Relaxed structures from a DFT study of Bi on Mo's site in Mo (Im-3m)

They can include metastable forms and reference structures, such as a clean host or a free molecule. Learned potentials proposed many of the starting structures, and made any amorphous part.

A periodic cell (BiMo215), relaxed in r2SCAN:
216
Lattice="-9.4532 9.4532 9.4532 9.4532 -9.4532 9.4532 9.4532 9.4532 -9.4532" pbc="T T T"
Mo 7.823 7.823 -7.823
Mo 6.296 6.296 -6.296
Mo 9.453 6.285 -6.285
Mo 6.285 9.453 -6.285
Mo 4.727 4.727 -4.727
Mo 7.879 4.726 -4.726
Mo 11.027 4.726 -4.726
Mo 4.726 7.879 -4.726
Mo 7.876 7.876 -4.712
Mo 4.726 11.027 -4.726
Mo 3.157 3.157 -3.157
Mo 6.303 6.303 -3.152
Mo 6.301 3.15 -3.15
Mo 9.453 3.149 -3.149
Mo 12.605 3.15 -3.15
Mo 3.15 6.301 -3.15
Mo 9.453 6.301 -3.146
Mo 3.149 9.453 -3.149
Mo 6.301 9.453 -3.146
Mo 3.15 12.605 -3.15
Mo 1.63 1.63 -1.63
Mo 4.741 1.577 -1.577
Mo 7.88 1.575 -1.575
Mo 11.026 1.575 -1.575
Mo 14.165 1.577 -1.577
Mo 1.577 4.741 -1.577
Mo 4.727 4.727 -1.574
Mo 7.878 4.727 -1.575
Mo 11.028 4.727 -1.575
Mo 1.575 7.88 -1.575
Mo 4.727 7.878 -1.575
Mo 7.878 7.878 -1.573
Mo 1.575 11.026 -1.575
Mo 4.727 11.028 -1.575
Mo 1.577 14.165 -1.577
Bi 0 0 0
Mo 3.163 0 0
Mo 6.295 0 0
Mo 9.453 0 0
Mo 12.611 0 0
Mo 15.743 0 0
Mo 0 3.163 0
Mo 3.168 3.168 0
Mo 6.307 3.152 0
Mo 9.453 3.152 0
Mo 12.599 3.152 0
Mo 0 6.295 0
Mo 3.152 6.307 0
Mo 6.304 6.304 0
Mo 9.453 6.302 0
Mo 0 9.453 0
Mo 3.152 9.453 0
Mo 6.302 9.453 0
Mo 0 12.611 0
Mo 3.152 12.599 0
Mo 0 15.743 0
Mo 1.63 -1.63 1.63
Mo 4.741 -1.577 1.577
Mo 7.88 -1.575 1.575
Mo 11.026 -1.575 1.575
Mo 14.165 -1.577 1.577
Mo -1.63 1.63 1.63
Mo 1.63 1.63 1.63
Mo 4.741 1.577 1.577
Mo 7.88 1.575 1.575
Mo 11.026 1.575 1.575
Mo 14.165 1.577 1.577
Mo -1.577 4.741 1.577
Mo 1.577 4.741 1.577
Mo 4.727 4.727 1.574
Mo 7.878 4.727 1.575
Mo 11.028 4.727 1.575
Mo -1.575 7.88 1.575
Mo 1.575 7.88 1.575
Mo 4.727 7.878 1.575
Mo 7.878 7.878 1.573
Mo -1.575 11.026 1.575
Mo 1.575 11.026 1.575
Mo 4.727 11.028 1.575
Mo -1.577 14.165 1.577
Mo 1.577 14.165 1.577
Mo 6.301 -3.15 3.15
Mo 9.453 -3.149 3.149
Mo 12.605 -3.15 3.15
Mo 6.301 3.15 3.15
Mo 9.453 3.149 3.149
Mo 12.605 3.15 3.15
Mo -3.15 6.301 3.15
Mo 3.15 6.301 3.15
Mo 9.453 6.301 3.146
Mo -3.149 9.453 3.149
Mo 3.149 9.453 3.149
Mo 6.301 9.453 3.146
Mo -3.15 12.605 3.15
Mo 3.15 12.605 3.15
Mo 3.157 -3.157 3.157
Mo 0 0 3.163
Mo 3.168 0 3.168
Mo 6.307 0 3.152
Mo 9.453 0 3.152
Mo 12.599 0 3.152
Mo -3.157 3.157 3.157
Mo 0 3.168 3.168
Mo 3.157 3.157 3.157
Mo 0 6.307 3.152
Mo 6.303 6.303 3.152
Mo 0 9.453 3.152
Mo 0 12.599 3.152
Mo 4.727 -4.727 4.727
Mo 7.879 -4.726 4.726
Mo 11.027 -4.726 4.726
Mo 1.577 -1.577 4.741
Mo 4.727 -1.574 4.727
Mo 7.878 -1.575 4.727
Mo 11.028 -1.575 4.727
Mo -1.577 1.577 4.741
Mo 1.577 1.577 4.741
Mo 4.727 1.574 4.727
Mo 7.878 1.575 4.727
Mo 11.028 1.575 4.727
Mo -4.727 4.727 4.727
Mo -1.574 4.727 4.727
Mo 1.574 4.727 4.727
Mo 4.727 4.727 4.727
Mo 7.879 4.726 4.726
Mo 11.027 4.726 4.726
Mo -4.726 7.879 4.726
Mo -1.575 7.878 4.727
Mo 1.575 7.878 4.727
Mo 4.726 7.879 4.726
Mo 7.876 7.876 4.712
Mo -4.726 11.027 4.726
Mo -1.575 11.028 4.727
Mo 1.575 11.028 4.727
Mo 4.726 11.027 4.726
Mo 6.296 -6.296 6.296
Mo 9.453 -6.285 6.285
Mo 6.303 -3.152 6.303
Mo 3.15 -3.15 6.301
Mo 9.453 -3.146 6.301
Mo 0 0 6.295
Mo 3.152 0 6.307
Mo 6.304 0 6.304
Mo 9.453 0 6.302
Mo -3.15 3.15 6.301
Mo 3.15 3.15 6.301
Mo 9.453 3.146 6.301
Mo 0 3.152 6.307
Mo 6.303 3.152 6.303
Mo -6.296 6.296 6.296
Mo -3.152 6.303 6.303
Mo 0 6.304 6.304
Mo 3.152 6.303 6.303
Mo 6.296 6.296 6.296
Mo 9.453 6.285 6.285
Mo -6.285 9.453 6.285
Mo -3.146 9.453 6.301
Mo 0 9.453 6.302
Mo 3.146 9.453 6.301
Mo 6.285 9.453 6.285
Mo 7.823 -7.823 7.823
Mo -7.823 7.823 7.823
Mo 7.823 7.823 7.823
Mo 4.726 -4.726 7.879
Mo 7.876 -4.712 7.876
Mo 1.575 -1.575 7.88
Mo 4.727 -1.575 7.878
Mo 7.878 -1.573 7.878
Mo -1.575 1.575 7.88
Mo 1.575 1.575 7.88
Mo 4.727 1.575 7.878
Mo 7.878 1.573 7.878
Mo -4.726 4.726 7.879
Mo -1.575 4.727 7.878
Mo 1.575 4.727 7.878
Mo 4.726 4.726 7.879
Mo 7.876 4.712 7.876
Mo -4.712 7.876 7.876
Mo -1.573 7.878 7.878
Mo 1.573 7.878 7.878
Mo 4.712 7.876 7.876
Mo 6.285 -6.285 9.453
Mo 3.149 -3.149 9.453
Mo 6.301 -3.146 9.453
Mo 0 0 9.453
Mo 3.152 0 9.453
Mo 6.302 0 9.453
Mo -3.149 3.149 9.453
Mo 3.149 3.149 9.453
Mo 6.301 3.146 9.453
Mo 0 3.152 9.453
Mo -6.285 6.285 9.453
Mo -3.146 6.301 9.453
Mo 0 6.302 9.453
Mo 3.146 6.301 9.453
Mo 6.285 6.285 9.453
Mo 4.726 -4.726 11.027
Mo 1.575 -1.575 11.026
Mo 4.727 -1.575 11.028
Mo -1.575 1.575 11.026
Mo 1.575 1.575 11.026
Mo 4.727 1.575 11.028
Mo -4.726 4.726 11.027
Mo -1.575 4.727 11.028
Mo 1.575 4.727 11.028
Mo 4.726 4.726 11.027
Mo 3.15 -3.15 12.605
Mo 0 0 12.611
Mo 3.152 0 12.599
Mo -3.15 3.15 12.605
Mo 3.15 3.15 12.605
Mo 0 3.152 12.599
Mo 1.577 -1.577 14.165
Mo -1.577 1.577 14.165
Mo 1.577 1.577 14.165
Mo 0 0 15.743
